Relaxed structures: P63/mmc AgCoO2(10-10) on F-43m InP(110)

2 cells of AgCoO2(10-10) on 3 of InP(110), with [1-210] along [001]; the film is strained by +3.2% and +2.0% in the plane and −1.3% along its normal. The learned potential PET-MAD placed the film on the substrate, for up to three pairs of terminations. DFT then relaxed up to 6 Å on each side of the interface, with the rest of the substrate held and the rest of the film rigid, and the same atoms of each slab alone.

The interface (36 Ag, 36 Co, 33 In, 72 O and 33 P atoms), relaxed in r2SCAN+rVV10:
210
Lattice="0 5.886 0 -12.4861 0 0 0 0 57.6" pbc="T T F"
P -10.407 4.235 6.957
P -6.245 4.235 6.957
P -2.083 4.235 6.957
In -8.327 5.468 7.617
In -4.165 5.468 7.617
In -0.003 5.468 7.617
In -10.403 2.93 9.177
In -6.24 2.93 9.177
In -2.079 2.93 9.177
P -12.484 1.466 9.277
P -8.322 1.466 9.277
P -4.16 1.466 9.277
P -10.404 4.383 11.311
P -6.242 4.383 11.311
P -2.08 4.383 11.311
In -12.484 5.865 11.371
In -8.322 5.865 11.371
In -4.16 5.865 11.371
P -8.324 1.472 13.417
P -4.162 1.472 13.417
P 0 1.472 13.417
In -10.405 2.943 13.417
In -6.243 2.943 13.417
In -2.081 2.943 13.417
In -8.324 0 15.498
In -4.162 0 15.498
In 0 0 15.498
P -10.405 4.415 15.498
P -6.243 4.415 15.498
P -2.081 4.415 15.498
P -8.324 1.472 17.579
P -4.162 1.472 17.579
P 0 1.472 17.579
In -10.405 2.943 17.579
In -6.243 2.943 17.579
In -2.081 2.943 17.579
In -8.324 0 19.66
In -4.162 0 19.66
In 0 0 19.66
P -10.405 4.415 19.66
P -6.243 4.415 19.66
P -2.081 4.415 19.66
P -8.324 1.472 21.741
P -4.162 1.472 21.741
P 0 1.472 21.741
In -10.405 2.943 21.741
In -6.243 2.943 21.741
In -2.081 2.943 21.741
P -2.082 4.459 23.745
In -8.325 0.015 23.831
In -12.437 5.867 23.792
In -4.213 5.867 23.792
P -10.371 4.385 23.884
P -6.279 4.385 23.884
In -2.083 2.878 25.729
P -12.433 1.53 25.814
P -4.219 1.53 25.815
P -8.326 1.472 25.964
In -10.377 2.98 26.056
In -6.274 2.98 26.056
In -12.412 5.682 27.61
In -4.242 5.683 27.612
P -2.084 4.404 27.658
In -8.326 5.718 27.887
P -10.371 4.339 28.265
P -6.283 4.339 28.266
O -12.443 0.063 29.75
Ag -2.084 2.906 29.668
O -4.212 0.063 29.752
Ag -2.084 0.052 29.839
O -12.427 2.849 29.755
O -4.227 2.849 29.758
Co -11.441 4.363 30.376
Co -5.214 4.363 30.378
Co -11.49 1.488 30.5
Co -5.165 1.488 30.502
Ag -8.328 2.932 31.123
Ag -8.328 5.877 31.114
O -10.456 2.936 31.198
O -6.2 2.936 31.2
O -10.436 5.855 31.171
O -6.22 5.854 31.172
O -12.352 1.449 32.098
O -4.305 1.448 32.102
Ag -2.085 1.513 32.103
O -12.37 4.403 32.056
O -4.286 4.403 32.059
Ag -2.085 4.377 32.092
Co -11.406 5.864 32.841
Co -5.251 5.863 32.843
Co -11.416 2.935 32.853
Co -5.241 2.935 32.855
O -10.458 1.46 33.649
Ag -8.329 1.459 33.622
O -10.466 4.399 33.645
Ag -8.329 4.4 33.614
O -6.193 4.398 33.647
O -6.2 1.459 33.65
O -12.408 2.93 34.476
O -4.251 2.93 34.48
Ag -2.087 2.934 34.498
O -12.405 5.873 34.466
O -4.254 5.874 34.47
Ag -2.086 5.873 34.474
Co -11.451 1.459 35.27
Co -5.208 1.46 35.273
Co -11.451 4.402 35.27
Co -5.208 4.404 35.273
O -10.493 2.937 36.066
Ag -8.33 2.918 36.075
O -6.168 2.922 36.068
O -10.493 5.88 36.066
Ag -8.33 5.861 36.075
O -6.168 5.865 36.068
Ag -2.087 1.445 36.905
O -12.412 1.453 36.911
O -4.25 1.469 36.914
O -12.412 4.396 36.911
O -4.25 4.412 36.914
Ag -2.087 4.388 36.905
Co -11.451 2.93 37.707
Co -5.208 2.932 37.71
Co -11.451 5.873 37.707
Co -5.208 5.875 37.71
Ag -8.33 1.447 38.512
O -10.493 1.466 38.504
O -6.168 1.451 38.506
O -10.493 4.409 38.504
Ag -8.33 4.39 38.512
O -6.168 4.394 38.506
O -12.412 2.924 39.349
Ag -2.087 2.917 39.343
O -12.412 5.867 39.349
Ag -2.087 5.86 39.343
O -4.25 2.94 39.352
O -4.25 5.883 39.352
Co -11.451 1.459 40.145
Co -5.208 1.46 40.148
Co -11.451 4.402 40.145
Co -5.208 4.404 40.148
O -10.493 2.937 40.941
O -6.168 2.922 40.943
O -10.493 5.88 40.941
O -6.168 5.865 40.943
Ag -8.33 2.918 40.95
Ag -8.33 5.861 40.95
Ag -2.087 1.445 41.781
O -12.412 1.453 41.787
O -4.25 1.469 41.79
O -12.412 4.396 41.787
O -4.25 4.412 41.79
Ag -2.087 4.388 41.781
Co -11.451 2.93 42.583
Co -5.208 2.932 42.586
Co -11.451 5.873 42.583
Co -5.208 5.875 42.586
Ag -8.33 1.447 43.388
O -10.493 1.466 43.379
O -6.168 1.451 43.381
O -10.493 4.409 43.379
Ag -8.33 4.39 43.388
O -6.168 4.394 43.381
O -12.412 2.924 44.224
O -4.25 2.94 44.227
Ag -2.087 2.917 44.218
O -12.412 5.867 44.224
O -4.25 5.883 44.227
Ag -2.087 5.86 44.218
Co -11.451 1.459 45.02
Co -5.208 1.46 45.023
Co -11.451 4.402 45.02
Co -5.208 4.404 45.023
O -10.507 2.929 45.818
Ag -8.328 2.924 45.827
O -6.152 2.932 45.821
O -10.507 5.872 45.818
Ag -8.328 5.867 45.827
O -6.152 5.875 45.821
O -12.43 1.458 46.652
O -4.23 1.46 46.656
Ag -2.086 1.454 46.683
O -12.43 4.401 46.652
O -4.23 4.403 46.656
Ag -2.086 4.396 46.683
Co -11.489 2.93 47.444
Co -5.172 2.932 47.448
Co -11.489 5.873 47.444
Co -5.172 5.875 47.448
O -10.528 1.458 48.192
Ag -8.329 1.453 48.247
O -6.134 1.46 48.194
O -10.528 4.401 48.192
Ag -8.329 4.396 48.247
O -6.134 4.403 48.194
O -12.404 2.93 49.144
O -4.257 2.93 49.148
O -12.404 5.873 49.144
O -4.257 5.873 49.148
Ag -2.087 2.927 49.153
Ag -2.087 5.87 49.153
Co -11.306 1.458 49.839
Co -5.354 1.457 49.843
Co -11.306 4.401 49.839
Co -5.354 4.4 49.843
O -10.416 2.928 50.572
O -6.241 2.928 50.579
O -10.416 5.871 50.572
O -6.241 5.871 50.579
Ag -8.328 2.929 50.651
Ag -8.328 5.873 50.651

The strained slab of P63/mmc AgCoO2(10-10) alone (36 Ag, 36 Co and 72 O atoms), relaxed in r2SCAN+rVV10:
144
Lattice="0 5.886 0 -12.4861 0 0 0 0 34.56" pbc="T T F"
Ag -2.086 0.015 6.759
Ag -2.086 2.958 6.759
O -4.17 0.016 6.869
O -0.002 0.015 6.867
O -4.17 2.959 6.869
O -0.002 2.959 6.866
Co -11.59 1.487 7.601
Co -5.069 1.487 7.603
Co -11.589 4.43 7.601
Co -5.069 4.43 7.603
O -10.489 0.016 8.289
Ag -8.329 0.014 8.295
O -6.169 0.015 8.29
O -10.489 2.958 8.289
Ag -8.329 2.957 8.295
O -6.169 2.959 8.291
O -12.383 1.487 9.236
O -4.276 1.487 9.239
Ag -2.087 1.485 9.153
O -12.383 4.43 9.236
O -4.276 4.431 9.239
Ag -2.087 4.428 9.153
Co -11.418 0.016 9.982
Co -5.241 0.016 9.985
Co -11.419 2.959 9.982
Co -5.24 2.959 9.985
O -10.464 1.488 10.776
Ag -8.329 1.484 10.759
O -6.195 1.487 10.779
O -10.464 4.43 10.776
Ag -8.33 4.427 10.759
O -6.195 4.43 10.779
O -12.407 0.016 11.608
O -4.253 0.017 11.611
Ag -2.087 0.012 11.591
O -12.407 2.959 11.608
O -4.253 2.959 11.611
Ag -2.087 2.955 11.59
Co -11.452 1.488 12.403
Co -5.209 1.49 12.406
Co -11.452 4.431 12.403
Co -5.209 4.433 12.406
O -10.494 0.023 13.2
Ag -8.331 0.004 13.208
O -6.169 0.008 13.201
Ag -8.331 2.947 13.208
O -10.494 2.966 13.2
O -6.169 2.951 13.201
O -12.412 1.482 14.045
O -4.251 1.498 14.048
Ag -2.087 1.474 14.039
O -12.412 4.425 14.045
O -4.251 4.441 14.048
Ag -2.087 4.417 14.039
Co -11.452 0.016 14.841
Co -5.209 0.018 14.844
Co -11.452 2.959 14.841
Co -5.209 2.961 14.844
O -10.494 1.494 15.637
Ag -8.331 1.476 15.646
O -6.169 1.48 15.639
O -10.494 4.438 15.637
Ag -8.331 4.419 15.646
O -6.169 4.423 15.639
O -12.412 0.01 16.482
O -4.251 0.026 16.486
Ag -2.087 0.003 16.476
Ag -2.087 2.946 16.476
O -12.412 2.953 16.482
O -4.251 2.969 16.486
Co -11.452 1.488 17.278
Co -5.209 1.49 17.282
Co -11.452 4.431 17.278
Co -5.209 4.433 17.282
O -10.494 0.023 18.075
Ag -8.331 0.004 18.084
O -6.169 0.008 18.077
Ag -8.331 2.947 18.084
O -10.494 2.966 18.075
O -6.169 2.951 18.077
O -12.412 1.482 18.92
O -4.251 1.498 18.923
Ag -2.087 1.474 18.914
O -12.412 4.425 18.92
O -4.251 4.441 18.923
Ag -2.087 4.417 18.914
Co -11.452 0.016 19.716
Co -5.209 0.018 19.719
Co -11.452 2.959 19.716
Co -5.209 2.961 19.719
O -10.494 1.494 20.513
Ag -8.331 1.476 20.521
O -6.169 1.48 20.515
O -10.494 4.438 20.513
Ag -8.331 4.419 20.521
O -6.169 4.423 20.515
O -12.412 0.01 21.358
O -4.251 0.026 21.361
Ag -2.087 0.003 21.352
Ag -2.087 2.946 21.352
O -12.412 2.953 21.358
O -4.251 2.969 21.361
Co -11.452 1.488 22.154
Co -5.209 1.49 22.157
Co -11.452 4.431 22.154
Co -5.209 4.433 22.157
O -10.508 0.015 22.952
Ag -8.329 0.01 22.96
O -6.152 0.018 22.954
O -10.508 2.958 22.952
Ag -8.329 2.953 22.96
O -6.152 2.961 22.954
O -12.43 1.487 23.786
O -4.23 1.489 23.789
Ag -2.086 1.482 23.817
O -12.43 4.43 23.786
O -4.23 4.432 23.789
Ag -2.086 4.426 23.817
Co -11.489 0.016 24.577
Co -5.173 0.018 24.581
Co -11.489 2.959 24.577
Co -5.173 2.961 24.581
O -10.528 1.487 25.325
O -6.134 1.489 25.328
O -10.528 4.43 25.325
O -6.134 4.432 25.328
Ag -8.329 1.482 25.38
Ag -8.329 4.425 25.38
O -12.404 0.016 26.277
O -4.257 0.016 26.282
Ag -2.088 0.013 26.287
O -12.404 2.959 26.277
O -4.257 2.959 26.282
Ag -2.088 2.956 26.287
Co -11.306 1.487 26.973
Co -5.354 1.486 26.977
Co -11.306 4.43 26.973
Co -5.354 4.429 26.977
O -10.417 0.014 27.706
O -6.242 0.014 27.712
O -10.417 2.957 27.706
O -6.242 2.957 27.712
Ag -8.329 0.015 27.784
Ag -8.329 2.959 27.784
